Relaxed point defects in Zn2Ti3O8 (P4332)

Each is one defect in a periodic cell, named by the atoms that it adds and removes. Nearby atoms may have rearranged, and its site needn't be the most stable one. Unless it was free, the lattice is the bulk crystal's, which may come from another functional.

Rh in place of one Ti atom (O128RhTi47Zn32, charge +2, atomic moments summing to 2.8 μB), relaxed in r2SCAN:
208
Lattice="8.3751 -8.3751 -8.3751 8.3751 8.3751 -8.3751 8.3751 -8.3751 8.3751" pbc="T T T"
O 15.571 0.929 -15.562
O 13.757 1.179 -13.743
O 15.587 -0.9 -13.454
Zn 16.809 -4.245 -12.502
O 19.776 -3.282 -11.651
Ti 15.682 -1.159 -11.602
O 13.474 3.027 -11.642
Ti 11.615 -5.247 -11.405
Ti 19.998 -5.239 -11.408
O 15.826 -2.993 -11.376
O 13.75 -0.926 -11.368
Ti 11.616 3.139 -11.405
Zn 14.698 2.022 -10.529
Zn 10.41 -2.154 -10.411
Zn 18.802 -2.169 -10.398
O 17.681 -7.189 -9.555
O 11.383 -5.12 -9.562
O 19.754 -5.12 -9.56
O 15.57 -1.177 -9.557
O 11.378 3.25 -9.559
O 15.837 -5.094 -9.537
Ti 13.5 -1.048 -9.509
Ti 15.604 -3.251 -9.409
O 13.724 -7.464 -9.281
O 22.104 -7.47 -9.278
Ti 9.417 -5.342 -9.317
Ti 17.802 -5.339 -9.314
O 9.283 -3.284 -9.274
O 17.655 -3.286 -9.276
O 13.755 -2.999 -9.301
O 11.654 -1.168 -9.281
O 13.726 0.913 -9.275
Ti 9.422 3.03 -9.311
O 9.278 5.09 -9.275
Zn 16.675 -0.071 -8.39
Zn 12.508 -4.129 -8.325
Zn 20.882 -4.134 -8.318
Zn 12.478 4.232 -8.302
O 21.837 -9.288 -7.46
O 9.539 -5.101 -7.467
O 17.913 -5.1 -7.465
O 7.469 -3.029 -7.457
O 15.846 -3.022 -7.46
O 13.468 -0.904 -7.466
O 9.54 3.277 -7.463
O 7.465 5.351 -7.461
Ti 13.609 -7.234 -7.422
Ti 21.985 -7.219 -7.438
O 9.564 -1.189 -7.44
Ti 13.603 1.159 -7.426
Ti 11.4 -9.324 -7.312
Ti 19.817 -9.307 -7.329
Ti 11.408 -0.938 -7.329
O 11.658 -7.474 -7.206
O 15.561 -7.451 -7.182
O 20.023 -7.47 -7.211
O 13.495 -5.375 -7.192
O 21.865 -5.379 -7.186
Ti 9.313 -3.143 -7.229
Ti 17.696 -3.147 -7.218
O 11.38 -3.005 -7.173
O 7.196 0.925 -7.187
O 11.648 0.906 -7.206
O 15.569 0.95 -7.187
O 13.494 3.005 -7.193
Ti 9.312 5.23 -7.218
Zn 22.987 -10.416 -6.325
Zn 14.6 -2.039 -6.332
Zn 10.528 -6.227 -6.247
Zn 18.898 -6.22 -6.219
Zn 10.521 2.149 -6.219
O 11.626 -9.557 -5.36
O 20.007 -9.578 -5.382
O 13.749 -7.183 -5.369
O 9.564 -3.268 -5.37
O 13.467 -3.287 -5.351
O 17.936 -3.258 -5.371
O 11.627 -1.187 -5.359
O 5.376 1.185 -5.377
O 13.75 1.19 -5.378
O 9.556 5.12 -5.369
Ti 7.402 -7.327 -5.349
Ti 15.819 -7.344 -5.332
Ti 13.746 -5.129 -5.266
Ti 7.436 1.048 -5.343
Ti 5.327 -5.121 -5.228
Ti 5.344 3.228 -5.233
Ti 11.51 -11.414 -5.122
Ti 19.912 -11.429 -5.123
O 15.593 -9.296 -5.099
O 9.289 -7.209 -5.093
O 17.661 -7.22 -5.101
O 7.185 -5.377 -5.112
O 15.573 -5.37 -5.123
O 11.656 -5.117 -5.071
O 20.038 -5.095 -5.089
Ti 11.516 -3.021 -5.14
O 7.217 -0.922 -5.094
O 15.584 -0.909 -5.095
O 9.28 1.159 -5.093
O 7.19 3 -5.113
O 11.656 3.283 -5.09
Zn 12.623 -8.324 -4.236
Zn 20.983 -8.331 -4.241
Zn 8.397 -4.212 -4.152
Zn 4.245 0.051 -4.243
Zn 12.624 0.063 -4.243
Zn 16.793 -12.633 -4.112
Zn 16.815 -4.244 -4.124
O 19.768 -11.655 -3.288
O 7.498 -7.458 -3.256
O 15.848 -7.477 -3.288
O 19.754 -7.196 -3.257
O 13.495 -5.342 -3.26
O 11.407 -3.301 -3.275
O 19.775 -3.279 -3.276
Ti 7.328 -1.141 -3.26
O 7.464 0.892 -3.276
O 15.844 0.904 -3.282
O 11.376 1.176 -3.252
O 5.089 3.02 -3.283
O 13.469 3.02 -3.276
Ti 15.708 -9.535 -3.243
Ti 9.52 -7.471 -3.212
O 11.372 -7.176 -3.236
Ti 15.706 -1.158 -3.25
Ti 17.907 -7.439 -3.136
Ti 11.686 -5.242 -3.1
Ti 9.532 0.947 -3.138
O 15.818 -11.38 -2.999
O 9.306 -9.275 -3.001
O 13.749 -9.307 -3.002
O 17.663 -9.288 -3.027
O 9.528 -5.354 -2.974
O 17.942 -5.381 -2.997
O 7.437 -3.006 -2.98
O 15.82 -3.004 -3.003
O 5.377 -0.93 -2.994
O 9.28 -0.911 -3.013
O 13.741 -0.937 -3.002
O 17.658 -0.911 -3.024
O 9.561 2.993 -2.997
Zn 6.336 2.044 -2.152
Zn 14.741 -6.355 -2.138
Zn 10.447 -2.129 -2.069
Zn 18.78 -2.157 -2.037
O 17.682 -15.567 -1.181
O 15.84 -13.472 -1.161
O 15.564 -9.567 -1.189
Ti 13.508 -9.427 -1.155
O 17.679 -7.193 -1.183
O 11.361 -5.144 -1.169
O 15.841 -5.097 -1.156
O 7.188 -1.21 -1.164
O 15.556 -1.193 -1.187
Ti 13.516 -1.053 -1.16
Ti 5.097 -1.015 -1.152
O 9.323 -7.153 -1.142
O 7.483 -5.111 -1.137
Ti 15.596 -11.623 -1.042
Rh 9.422 -5.28 -1.001
Ti 15.603 -3.252 -1.045
Ti 7.158 -3.18 -1.039
O 13.75 -11.381 -0.925
O 11.659 -9.535 -0.913
O 13.725 -7.464 -0.911
O 9.316 -3.307 -0.927
O 5.349 -3.021 -0.939
O 13.745 -3.014 -0.933
O 3.27 -1.158 -0.912
O 11.659 -1.169 -0.904
Zn 16.698 -8.438 -0.056
Zn 16.696 -0.063 -0.062
Zn 8.316 -0.034 -0.054
Zn 12.522 -4.127 0.072
O 9.567 -9.556 0.924
O 13.469 -9.278 0.904
Ti 13.617 -7.231 0.935
O 9.52 -5.14 0.872
O 7.472 -3.045 0.894
O 1.183 -1.18 0.939
O 9.554 -1.188 0.928
O 5.094 -0.913 0.901
Ti 11.418 -9.327 1.044
O 11.65 -7.469 1.144
O 11.375 -11.375 1.19
O 13.493 -5.381 1.181
Ti 9.324 -3.068 1.189
O 2.996 -2.993 1.195
O 11.346 -3.025 1.177
Zn 14.595 -10.414 2.032
Zn 6.221 -2.045 2.043
Zn 10.544 -6.266 2.164
O 13.478 -11.654 3.031
O 11.635 -9.561 3.003
Ti 7.426 -7.324 3.046
O 5.095 -3.279 3.025
O 9.538 -3.28 2.993
O 13.469 -3.288 3.019
Ti 5.335 -5.126 3.145
Ti 11.514 -11.407 3.252
O 9.277 -7.205 3.275
O 7.185 -5.368 3.254
O 11.65 -5.099 3.271
O 11.374 -7.197 5.116
Ti 9.523 -7.439 5.241
O 9.564 -5.38 5.38
Zn 6.337 -6.338 6.228

Sc in place of one Ti atom (O64ScTi23Zn16, charge +1), loosely relaxed in r2SCAN:
104
Lattice="8.3751 8.3751 0 8.3751 0 -8.3751 0 8.3751 -8.3751" pbc="T T T"
Zn 14.647 14.688 -14.816
Zn 10.491 10.484 -14.64
O 13.488 13.464 -13.8
Ti 7.457 9.412 -13.717
Ti 13.746 11.616 -13.589
Ti 11.546 13.77 -13.593
O 7.187 7.44 -13.522
O 9.289 9.481 -13.511
O 11.622 11.639 -13.485
Zn 8.438 12.501 -12.482
O 11.423 13.495 -11.754
Ti 7.317 7.179 -11.682
O 7.473 9.237 -11.686
O 11.389 9.576 -11.608
O 13.391 11.417 -11.633
Ti 11.509 11.554 -11.592
O 9.273 7.373 -11.518
Ti 9.543 9.22 -11.511
O 7.4 5.337 -11.397
O 5.362 7.439 -11.388
O 9.546 11.296 -11.39
Zn 6.329 10.369 -10.57
Zn 14.685 10.44 -10.553
Zn 10.575 14.723 -10.541
Zn 10.378 6.22 -10.402
O 7.194 7.155 -9.604
Ti 13.439 7.443 -9.557
O 9.331 9.299 -9.623
O 7.451 3.266 -9.545
Ti 5.175 7.341 -9.532
O 7.285 11.709 -9.535
O 11.142 12.156 -9.486
Ti 7.222 5.115 -9.442
O 10.047 13.192 -9.354
Ti 6.973 13.526 -9.429
Ti 9.403 3.027 -9.308
O 9.262 5.086 -9.276
O 5.378 5.378 -9.315
O 3.331 7.253 -9.282
O 11.602 7.271 -9.305
O 5.382 9.285 -9.274
O 13.666 9.34 -9.295
Sc 9.204 11.211 -9.232
Zn 8.28 8.228 -8.41
Zn 12.449 4.189 -8.286
Zn 4.219 4.333 -8.212
O 7.584 13.739 -7.622
O 9.522 3.274 -7.461
O 7.449 5.346 -7.468
O 1.232 7.134 -7.548
O 5.119 7.474 -7.459
O 13.452 7.481 -7.5
O 9.544 7.177 -7.396
Ti 11.377 7.471 -7.363
Ti 5.247 9.525 -7.43
Ti 13.62 9.528 -7.406
Ti 3.049 7.438 -7.338
O 9.485 11.669 -7.281
O 7.18 0.919 -7.202
O 5.118 3.005 -7.18
Ti 9.286 5.223 -7.202
O 11.355 5.389 -7.21
O 3.296 9.283 -7.214
O 7.22 9.313 -7.186
O 11.637 9.31 -7.227
O 5.12 11.373 -7.173
O 3.043 5.386 -7.084
Ti 9.432 13.524 -7.11
Zn 6.237 6.342 -6.323
Zn 10.553 10.521 -6.157
O 5.368 1.195 -5.384
O 9.559 5.115 -5.37
O 3.27 7.224 -5.354
O 11.635 7.222 -5.395
O 5.396 9.578 -5.367
O 5.135 5.106 -5.297
O 1.201 5.193 -5.3
Ti 7.448 9.404 -5.332
Ti 5.347 3.241 -5.209
O 7.196 2.991 -5.1
O 3.294 3.311 -5.058
O 7.225 7.462 -5.077
O 9.285 9.523 -5.069
O 7.195 11.384 -5.09
Ti 3.209 5.394 -5.049
Zn 4.252 0.068 -4.243
Zn 4.248 8.468 -4.243
Zn 0.074 4.13 -4.118
O 5.093 3.013 -3.275
O 7.46 9.277 -3.267
O 2.997 1.176 -3.249
O 3.053 5.098 -3.221
Ti 7.332 7.235 -3.224
Ti 9.522 9.338 -3.118
O 1.19 2.999 -2.99
Ti 3.247 3.135 -3.016
O 5.364 7.447 -3.018
O 9.28 7.478 -2.983
O 7.512 5.383 -2.933
O 0.914 1.183 -1.166
O 2.985 3.216 -1.171
O 7.116 7.191 -1.18
O 5.213 5.392 -0.956
Zn 8.317 8.282 -0.052

Sc in place of one Ti atom (O128ScTi47Zn32, charge -1), relaxed in r2SCAN:
208
Lattice="8.3751 -8.3751 -8.3751 8.3751 8.3751 -8.3751 8.3751 -8.3751 8.3751" pbc="T T T"
O 15.571 -0.921 -13.486
Zn 12.629 0.072 -12.614
O 19.778 -3.28 -11.663
O 15.838 0.882 -11.671
O 13.463 3.015 -11.661
Ti 15.704 -1.171 -11.646
O 17.649 -0.973 -11.483
Ti 11.625 -5.227 -11.402
Ti 19.994 -5.237 -11.416
O 15.797 -3.024 -11.386
O 13.735 -0.938 -11.378
Ti 11.62 3.143 -11.418
Zn 14.712 2.021 -10.54
Zn 10.413 -2.145 -10.41
Zn 18.782 -2.147 -10.425
Zn 10.418 6.23 -10.415
O 11.373 -5.12 -9.554
O 19.759 -5.118 -9.567
O 15.557 -1.211 -9.579
O 11.382 3.26 -9.568
O 15.845 -5.103 -9.536
Ti 13.506 -1.056 -9.534
Ti 15.594 -3.254 -9.429
O 13.719 -7.453 -9.283
O 22.096 -7.46 -9.286
Ti 9.418 -5.333 -9.315
Ti 17.801 -5.342 -9.323
O 17.655 -3.282 -9.286
O 13.747 -3.015 -9.303
O 11.658 -1.164 -9.284
O 13.727 0.899 -9.285
Ti 9.422 3.041 -9.322
O 9.284 5.096 -9.285
Zn 16.681 -0.088 -8.437
Zn 12.502 -4.134 -8.313
O 13.463 -9.273 -7.469
O 9.533 -5.095 -7.467
O 17.917 -5.103 -7.474
O 7.468 -3.017 -7.463
O 15.844 -3.028 -7.466
O 13.473 -0.91 -7.469
O 9.54 3.274 -7.474
O 7.474 5.349 -7.467
Ti 13.61 -7.219 -7.438
Ti 21.985 -7.223 -7.434
O 9.564 -1.178 -7.443
O 17.934 -1.192 -7.429
Ti 13.614 1.144 -7.438
Ti 11.413 -9.312 -7.334
Ti 19.769 -9.317 -7.321
Ti 11.415 -0.947 -7.325
O 11.649 -7.467 -7.214
O 20.031 -7.464 -7.214
O 15.57 -7.443 -7.19
O 23.938 -7.442 -7.192
O 13.501 -5.373 -7.203
O 21.873 -5.37 -7.196
Ti 9.318 -3.137 -7.218
Ti 17.692 -3.147 -7.227
O 11.37 -2.997 -7.19
O 7.187 0.932 -7.185
O 11.657 0.904 -7.213
O 15.576 0.926 -7.191
O 13.491 2.994 -7.192
Ti 9.323 5.234 -7.229
Zn 14.588 -10.4 -6.331
Zn 14.606 -2.04 -6.336
Zn 10.519 -6.228 -6.221
Zn 18.9 -6.232 -6.229
Zn 10.524 2.145 -6.231
O 11.639 -9.569 -5.376
O 20.023 -9.545 -5.36
O 13.756 -7.187 -5.383
O 22.121 -7.179 -5.383
O 9.553 -3.258 -5.374
O 17.932 -3.261 -5.379
O 11.636 -1.194 -5.373
O 5.37 1.188 -5.371
O 13.755 1.184 -5.377
O 9.559 5.109 -5.381
Ti 7.45 -7.335 -5.339
Ti 15.806 -7.323 -5.343
O 13.478 -3.275 -5.348
Ti 7.429 1.044 -5.335
Ti 5.345 -5.136 -5.24
Ti 13.712 -5.125 -5.237
Ti 5.338 3.253 -5.225
Ti 11.517 -11.415 -5.138
Ti 19.891 -11.385 -5.11
O 15.579 -9.28 -5.087
O 9.279 -7.245 -5.137
O 17.657 -7.21 -5.096
O 7.191 -5.373 -5.115
O 15.569 -5.369 -5.131
O 11.667 -5.088 -5.118
O 20.027 -5.093 -5.098
Ti 11.516 -3.049 -5.119
O 7.208 -0.909 -5.087
O 15.589 -0.91 -5.091
O 9.279 1.162 -5.103
O 7.186 3.002 -5.117
O 11.657 3.277 -5.098
Zn 12.631 -8.325 -4.256
Zn 12.618 0.05 -4.246
Zn 16.811 -12.607 -4.134
Zn 8.445 -4.261 -4.117
Zn 16.801 -4.242 -4.136
Zn 8.431 4.128 -4.136
O 19.797 -11.646 -3.257
O 15.842 -7.462 -3.278
O 11.39 -7.219 -3.27
O 19.745 -7.189 -3.255
O 13.481 -5.361 -3.308
O 11.38 -3.278 -3.282
O 19.775 -3.274 -3.284
O 7.474 0.908 -3.283
O 11.375 1.182 -3.264
O 5.097 3.022 -3.266
O 13.468 3.022 -3.279
Ti 15.702 -9.518 -3.24
Ti 7.328 -1.161 -3.232
Ti 15.701 -1.146 -3.24
Ti 9.538 -7.479 -3.117
Ti 17.896 -7.427 -3.14
O 9.589 -5.427 -3.053
Ti 9.526 0.937 -3.144
O 17.939 -13.745 -2.999
O 15.816 -11.368 -3.001
O 13.745 -9.306 -2.994
O 17.659 -9.275 -3.014
O 17.935 -5.372 -3.002
Ti 11.612 -5.26 -3.03
O 7.463 -2.999 -3.003
O 15.819 -2.997 -3.008
O 5.366 -0.933 -3.006
O 9.29 -0.907 -3.024
O 13.746 -0.929 -2.999
O 9.565 3 -3.003
Zn 14.7 -6.327 -2.148
Zn 6.342 2.032 -2.147
Zn 10.399 -2.164 -2.02
O 9.315 -7.349 -1.25
O 17.676 -15.557 -1.178
O 15.835 -13.465 -1.163
O 15.561 -9.559 -1.183
O 17.679 -7.183 -1.18
O 7.348 -5.065 -1.158
O 11.496 -5.123 -1.216
O 15.838 -5.088 -1.166
O 7.177 -1.164 -1.193
O 15.567 -1.183 -1.189
Ti 5.132 -1.045 -1.156
O 9.311 1.186 -1.186
Ti 13.503 -9.419 -1.146
Ti 13.499 -1.041 -1.146
Ti 15.6 -11.616 -1.044
Ti 7.233 -3.251 -1.021
Ti 15.599 -3.238 -1.049
O 17.654 -11.653 -0.906
O 13.751 -11.377 -0.928
O 11.653 -9.547 -0.911
O 13.728 -7.464 -0.9
Sc 9.422 -5.368 -0.912
O 9.255 -3.227 -0.855
O 5.363 -2.973 -0.919
O 13.755 -2.995 -0.921
O 11.653 -1.167 -0.909
O 3.275 -1.15 -0.912
Zn 16.695 -8.426 -0.051
Zn 8.325 -0.061 -0.054
Zn 4.144 -4.133 0.047
Zn 16.694 -0.052 -0.05
Zn 12.508 -12.508 0.054
Zn 12.506 -4.115 0.074
O 13.464 -9.28 0.91
Ti 13.605 -7.218 0.95
O 7.454 -3.011 0.938
O 1.187 -1.185 0.929
O 13.473 -0.899 0.899
Ti 11.406 -9.318 1.048
O 9.565 -1.145 0.964
O 9.528 -5.03 1.068
O 11.375 -11.377 1.186
O 11.643 -7.466 1.168
O 13.492 -5.372 1.195
Ti 9.306 -3.163 1.199
O 3.001 -3.002 1.181
O 11.381 -2.984 1.213
Zn 14.601 -10.411 2.044
Zn 14.591 -2.042 2.022
Zn 10.538 -6.22 2.181
O 13.473 -11.658 3.023
O 11.63 -9.565 3.004
Ti 7.438 -7.329 3.036
O 5.099 -3.287 3.024
O 13.484 -3.278 3.032
Ti 5.34 -5.135 3.138
O 9.57 -3.173 3.068
Ti 11.518 -11.416 3.241
O 9.284 -7.227 3.286
O 7.191 -5.37 3.265
O 11.662 -5.077 3.305
Zn 12.614 -8.321 4.134
O 7.468 -7.467 5.096
O 11.375 -7.19 5.122
Ti 9.527 -7.429 5.241
O 9.286 -9.278 5.355
Zn 6.335 -6.335 6.227

Li in place of one Zn atom (LiO64Ti24Zn15, charge +3, atomic moments summing to 1.7 μB), loosely relaxed in r2SCAN:
104
Lattice="8.3751 8.3751 0 8.3751 0 -8.3751 0 8.3751 -8.3751" pbc="T T T"
O 10.316 9.282 -14.698
Zn 14.577 14.711 -14.724
Li 10.087 11.398 -14.235
O 9.51 9.379 -13.76
O 13.486 13.452 -13.752
Ti 7.134 9.379 -13.716
Ti 13.679 11.594 -13.636
O 7.232 7.449 -13.49
Ti 11.549 13.702 -13.505
O 11.707 11.658 -13.448
Zn 8.379 12.496 -12.46
O 7.639 9.304 -11.749
O 11.372 9.51 -11.685
O 13.477 11.351 -11.667
O 11.4 13.457 -11.658
Ti 7.4 7.195 -11.635
Ti 11.642 11.492 -11.473
O 7.453 5.378 -11.39
O 9.33 7.442 -11.414
O 5.424 7.494 -11.414
O 9.56 11.291 -11.425
Ti 9.587 9.287 -11.23
Zn 6.412 10.433 -10.623
Zn 14.733 10.43 -10.527
Zn 10.438 6.206 -10.386
Zn 10.424 14.6 -10.443
O 7.209 7.237 -9.593
Ti 13.496 7.307 -9.561
Ti 5.163 7.411 -9.594
O 7.512 11.65 -9.571
O 11.381 11.644 -9.596
O 7.446 3.313 -9.547
Ti 7.187 13.492 -9.458
Ti 7.224 5.149 -9.416
O 9.411 9.554 -9.44
Ti 9.41 3.055 -9.31
O 9.266 5.126 -9.285
O 5.38 5.459 -9.287
O 3.299 7.246 -9.327
O 11.656 7.221 -9.282
O 5.434 9.336 -9.336
O 13.718 9.289 -9.327
Ti 9.472 11.507 -9.301
O 9.288 13.47 -9.28
Zn 8.378 8.256 -8.411
Zn 12.609 12.544 -8.418
Zn 12.493 4.236 -8.308
O 9.471 3.32 -7.515
O 7.447 5.428 -7.47
O 1.223 7.147 -7.494
O 13.479 7.48 -7.491
O 5.017 7.663 -7.465
Ti 13.574 9.513 -7.521
Ti 5.596 9.575 -7.483
O 9.538 11.66 -7.455
O 7.433 13.697 -7.469
Ti 3.083 7.096 -7.412
O 9.582 7.188 -7.4
O 3.043 5.298 -7.253
Ti 11.425 7.414 -7.321
O 7.188 0.901 -7.177
O 5.145 2.991 -7.189
Ti 9.298 5.241 -7.24
O 11.373 5.376 -7.185
O 11.666 9.284 -7.222
O 7.381 9.4 -7.196
O 5.105 11.337 -7.23
Ti 9.227 13.576 -7.206
Zn 6.209 6.435 -6.357
Zn 10.556 10.526 -6.228
O 3.27 7.175 -5.464
O 5.392 9.541 -5.476
O 5.318 1.161 -5.362
O 9.579 4.959 -5.387
O 1.207 5.128 -5.372
O 5.113 5.153 -5.369
O 11.634 7.174 -5.37
Ti 5.344 3.342 -5.268
Ti 7.514 9.473 -5.233
O 7.209 2.946 -5.145
O 3.312 3.317 -5.107
O 7.23 7.505 -5.104
O 9.339 9.551 -5.068
O 7.186 11.375 -5.094
Ti 3.124 5.32 -5.046
Zn 4.274 8.417 -4.308
Zn 12.548 8.388 -4.217
Zn 0.068 4.116 -4.119
O 5.126 3.035 -3.322
Ti 7.331 7.222 -3.263
O 7.489 9.289 -3.273
O 3.033 1.182 -3.207
O 3.073 5.109 -3.248
Ti 9.559 9.313 -3.087
O 1.223 3.003 -3.006
Ti 3.279 3.108 -3.001
O 7.417 5.37 -3.014
O 5.376 7.448 -3.028
O 9.283 7.468 -3.021
O 0.93 1.189 -1.167
O 3.008 3.249 -1.179
O 7.18 7.166 -1.197
O 5.356 5.354 -0.952
Zn 8.31 8.3 -0.073

Li in place of one Zn atom (LiO64Ti24Zn15, charge +2, atomic moments summing to 0.8 μB), loosely relaxed in r2SCAN:
104
Lattice="8.3751 8.3751 0 8.3751 0 -8.3751 0 8.3751 -8.3751" pbc="T T T"
O 10.566 9.267 -14.782
Zn 14.588 14.696 -14.739
Li 10.189 11.109 -14.33
O 9.551 9.276 -13.913
Ti 7.259 9.371 -13.788
O 13.485 13.46 -13.754
Ti 13.678 11.609 -13.622
O 7.188 7.444 -13.481
Ti 11.534 13.699 -13.497
O 11.716 11.689 -13.418
Zn 8.411 12.473 -12.484
O 7.655 9.319 -11.784
O 11.401 9.533 -11.653
O 13.491 11.373 -11.655
Ti 7.368 7.221 -11.625
O 11.4 13.489 -11.641
Ti 11.651 11.518 -11.452
O 7.424 5.401 -11.383
O 9.313 7.439 -11.402
O 5.396 7.522 -11.374
O 9.585 11.307 -11.41
Ti 9.603 9.284 -11.299
Zn 6.423 10.412 -10.631
Zn 14.728 10.429 -10.517
Zn 10.437 6.197 -10.404
Zn 10.434 14.624 -10.4
O 7.434 3.337 -9.555
O 7.189 7.254 -9.579
Ti 13.499 7.3 -9.558
O 7.516 11.632 -9.574
O 11.396 11.674 -9.576
Ti 5.102 7.424 -9.55
O 9.415 9.545 -9.493
Ti 7.193 13.473 -9.459
Ti 7.21 5.18 -9.403
Ti 9.397 3.064 -9.312
O 9.253 5.134 -9.287
O 11.659 7.203 -9.292
O 5.436 9.348 -9.318
O 13.714 9.279 -9.329
Ti 9.483 11.49 -9.315
O 9.286 13.462 -9.283
O 5.352 5.495 -9.25
O 3.24 7.315 -9.244
Zn 8.394 8.264 -8.428
Zn 4.17 4.249 -8.342
Zn 12.491 4.23 -8.315
O 9.439 3.326 -7.518
O 7.442 5.448 -7.462
O 1.11 7.115 -7.457
O 13.485 7.471 -7.503
Ti 13.57 9.518 -7.515
Ti 5.596 9.581 -7.466
O 9.567 11.64 -7.469
O 7.425 13.646 -7.476
O 9.587 7.188 -7.409
O 4.97 7.71 -7.419
Ti 2.942 7.285 -7.287
Ti 11.426 7.398 -7.324
O 7.182 0.921 -7.24
O 5.118 2.997 -7.203
Ti 9.295 5.225 -7.224
O 2.994 5.409 -7.212
O 11.37 5.368 -7.188
O 11.668 9.27 -7.217
O 7.383 9.394 -7.191
O 5.092 11.342 -7.216
Ti 9.236 13.558 -7.204
Zn 6.175 6.445 -6.358
Zn 10.552 10.51 -6.226
O 5.399 9.559 -5.452
O 5.393 1.152 -5.392
O 9.586 4.978 -5.383
O 1.196 5.092 -5.366
O 5.114 5.124 -5.39
O 3.269 7.156 -5.368
O 11.648 7.177 -5.376
Ti 5.364 3.306 -5.273
O 7.225 2.945 -5.179
Ti 7.498 9.477 -5.226
O 3.321 3.285 -5.109
Ti 3.129 5.301 -5.075
O 7.221 7.501 -5.102
O 9.328 9.542 -5.07
O 7.189 11.38 -5.083
Zn 4.281 8.441 -4.287
Zn 12.59 8.412 -4.255
Zn 0.051 4.131 -4.098
O 5.131 3.009 -3.327
O 3.064 5.081 -3.259
Ti 7.335 7.202 -3.267
O 7.486 9.285 -3.271
O 3.033 1.173 -3.224
Ti 9.561 9.316 -3.093
O 1.217 2.998 -3.012
Ti 3.278 3.108 -3.011
O 7.427 5.349 -3.027
O 5.385 7.438 -3.026
O 9.282 7.466 -3.013
O 0.925 1.197 -1.174
O 2.996 3.246 -1.181
O 7.182 7.146 -1.204
O 5.359 5.339 -0.963
Zn 8.306 8.301 -0.1
